Relaxed crystal structures

Pr4SnTe3 (I4/mmm), relaxed in r2SCAN:
{"group": "I4/mmm", "cell": {"a": 6.427, "c": 12.893}, "sites": [["Pr", "4c", 0, 0.5, 0], ["Pr", "4e", 0, 0, 0.2437], ["Sn", "2a", 0, 0, 0], ["Te", "2b", 0, 0, 0.5], ["Te", "4d", 0, 0.5, 0.25]]}

Li2CuSn (F-43m), relaxed in r2SCAN:
{"group": "F-43m", "cell": {"a": 6.262}, "sites": [["Li", "4a", 0, 0, 0], ["Li", "4c", 0.25, 0.25, 0.25], ["Cu", "4b", 0.5, 0.5, 0.5], ["Sn", "4d", 0.75, 0.75, 0.75]]}

Ti2NbSn (Cmcm), relaxed in r2SCAN:
{"group": "Cmcm", "cell": {"a": 6.236, "b": 9.737, "c": 4.744}, "sites": [["Ti", "8g", 0.2511, 0.1011, 0.25], ["Nb", "4c", 0, 0.8675, 0.25], ["Sn", "4c", 0, 0.3421, 0.25]]}

Ti2TaSn (Cmcm), relaxed in r2SCAN:
{"group": "Cmcm", "cell": {"a": 6.265, "b": 9.669, "c": 4.727}, "sites": [["Ti", "8g", 0.2461, 0.1027, 0.25], ["Ta", "4c", 0, 0.3695, 0.25], ["Sn", "4c", 0, 0.8416, 0.25]]}

Ti2NbSn (Fm-3m), relaxed in r2SCAN:
{"group": "Fm-3m", "cell": {"a": 6.583}, "sites": [["Ti", "8c", 0.25, 0.25, 0.25], ["Nb", "4b", 0.5, 0.5, 0.5], ["Sn", "4a", 0, 0, 0]]}

Ti2NbSn (Fm-3m), relaxed in PBEsol:
{"group": "Fm-3m", "cell": {"a": 6.517}, "sites": [["Ti", "8c", 0.25, 0.25, 0.25], ["Nb", "4b", 0.5, 0.5, 0.5], ["Sn", "4a", 0, 0, 0]]}

Ti2NbSn (Cmcm), relaxed in PBEsol:
{"group": "Cmcm", "cell": {"a": 6.178, "b": 9.625, "c": 4.707}, "sites": [["Ti", "8g", 0.2505, 0.1016, 0.25], ["Nb", "4c", 0, 0.8681, 0.25], ["Sn", "4c", 0, 0.343, 0.25]]}

Hf2NbSn (Cmcm), relaxed in r2SCAN:
{"group": "Cmcm", "cell": {"a": 6.522, "b": 10.129, "c": 4.96}, "sites": [["Hf", "8g", 0.2504, 0.1033, 0.25], ["Nb", "4c", 0, 0.8648, 0.25], ["Sn", "4c", 0, 0.3428, 0.25]]}
